Relaxed structures: R-3m Ba3V2O8(01-12) on Fd-3m Ge(110)

1 cell of Ba3V2O8(01-12) on 2 of Ge(110), with [2-1-10] along [001]; the film is strained by +2.1% and −1.6% in the plane and −0.1% along its normal. The learned potential PET-MAD placed the film on the substrate, for up to three pairs of terminations. DFT then relaxed up to 6 Å on each side of the interface, with the rest of the substrate held and the rest of the film rigid, and the same atoms of each slab alone.

The interface (12 Ba, 44 Ge, 4 H, 32 O and 8 V atoms), relaxed in r2SCAN+rVV10:
100
Lattice="0 5.658 0 -8.0016 0 0 0 0 53.76" pbc="T T F"
H -7.991 1.942 6.523
H -3.99 1.942 6.523
H -6 5.136 6.519
H -1.999 5.136 6.519
Ge -7.998 2.852 7.765
Ge -3.997 2.852 7.765
Ge -5.997 4.229 7.765
Ge -1.997 4.229 7.765
Ge -5.998 0.001 9.736
Ge -1.997 0.001 9.736
Ge -7.998 1.418 9.736
Ge -3.997 1.418 9.736
Ge -8 2.829 11.739
Ge -3.999 2.829 11.739
Ge -5.999 4.246 11.738
Ge -1.998 4.246 11.738
Ge -6.001 0 13.739
Ge -2 0 13.739
Ge -4.001 1.415 13.739
Ge 0 1.415 13.739
Ge -4.001 2.829 15.739
Ge 0 2.829 15.739
Ge -6.001 4.244 15.739
Ge -2 4.244 15.739
Ge -6.001 0 17.74
Ge -2 0 17.74
Ge -4.001 1.415 17.74
Ge 0 1.415 17.74
Ge -4.001 2.829 19.74
Ge 0 2.829 19.74
Ge -6.001 4.244 19.74
Ge -2 4.244 19.74
Ge -6.001 0 21.741
Ge -2 0 21.741
Ge -4.001 1.415 21.741
Ge 0 1.415 21.741
Ge -5.988 4.206 23.704
Ge -3.968 2.81 23.764
Ge -0.026 2.842 23.759
Ge -2.008 4.271 23.753
Ge -6.017 0.022 25.621
Ge -0.013 1.371 25.743
Ge -3.983 1.382 25.792
Ge -1.977 5.568 25.834
Ge -4.082 3.14 27.546
Ge -7.881 2.906 27.667
Ge -6.135 4.574 27.739
Ge -1.841 4.315 27.979
O -4.592 2.439 29.353
O -7.467 2.309 29.553
Ba -3.993 5.552 29.874
V -5.969 2.567 30.415
O -2.448 1.267 31.437
O -5.896 3.982 31.365
Ba -0.175 5.522 31.357
O -5.814 1.291 31.529
O -2.497 4.145 31.491
V -2.278 2.692 32.349
O -0.725 2.698 33.051
Ba -4.065 5.499 33.392
O -3.522 2.665 33.54
O -6.946 5.478 33.874
Ba -6.337 2.67 34.053
O -1.71 5.536 34.492
V -0.134 5.509 35.127
O -4.617 1.189 35.781
O -4.655 4.093 35.806
Ba -2.289 2.66 35.958
O -7.919 1.238 36.115
O -7.976 4.144 36.143
V -4.448 5.482 36.795
O -2.906 5.531 37.52
Ba -6.248 2.673 37.819
O -5.661 5.449 38.007
O -1.078 2.704 38.417
Ba -0.492 5.489 38.609
O -3.835 2.646 38.913
V -2.29 2.68 39.632
O -6.811 1.264 40.311
O -6.773 4.018 40.286
Ba -4.446 5.489 40.463
O -2.13 1.315 40.648
O -2.074 4.067 40.619
V -6.604 2.653 41.299
O -5.062 2.644 42.003
Ba -0.424 5.496 42.368
O -7.824 2.671 42.513
O -3.268 5.483 42.952
Ba -2.669 2.665 43.077
O -6.006 5.485 43.445
V -4.467 5.492 44.188
O -1.02 1.271 44.909
Ba -6.61 2.667 44.867
O -1.018 4.065 44.892
O -4.255 1.284 45.074
O -4.253 4.047 45.084
V -0.756 5.49 45.869
O -7.164 5.483 46.349
Ba -2.591 2.674 46.594
O -1.869 5.465 47.153

The strained slab of R-3m Ba3V2O8(01-12) alone (12 Ba, 32 O and 8 V atoms), relaxed in r2SCAN+rVV10:
52
Lattice="0 5.658 0 -8.0016 0 0 0 0 32" pbc="T T F"
O -4.853 2.354 7.058
Ba -4.111 5.42 7.595
O -7.543 2.123 7.816
V -5.985 2.481 8.314
O -5.848 4.051 9.084
O -2.445 4.09 9.133
O -2.517 1.197 9.157
Ba -0.117 5.59 9.369
O -5.619 1.236 9.473
V -2.264 2.641 10.036
O -0.718 2.576 10.764
Ba -4.024 5.459 11.148
O -3.458 2.684 11.276
O -6.868 5.428 11.72
Ba -6.283 2.636 11.843
O -1.633 5.494 12.218
V -0.093 5.472 12.927
O -4.576 1.152 13.581
O -4.613 4.056 13.605
Ba -2.248 2.623 13.758
O -7.878 1.201 13.914
O -7.934 4.107 13.942
V -4.407 5.445 14.594
O -2.865 5.494 15.319
Ba -6.207 2.636 15.618
O -5.62 5.412 15.806
O -1.037 2.667 16.216
Ba -0.451 5.452 16.408
O -3.794 2.609 16.713
V -2.249 2.643 17.431
O -6.769 1.227 18.11
O -6.732 3.981 18.085
Ba -4.404 5.452 18.262
O -2.089 1.278 18.447
O -2.033 4.03 18.419
V -6.563 2.616 19.099
O -5.021 2.607 19.803
Ba -0.383 5.459 20.167
O -7.782 2.634 20.312
O -3.227 5.446 20.752
Ba -2.627 2.628 20.876
O -5.965 5.447 21.245
V -4.426 5.455 21.988
O -0.979 1.234 22.709
Ba -6.569 2.63 22.666
O -0.977 4.028 22.691
O -4.213 1.247 22.874
O -4.212 4.01 22.884
V -0.715 5.453 23.668
O -7.123 5.446 24.148
Ba -2.549 2.637 24.394
O -1.827 5.428 24.952
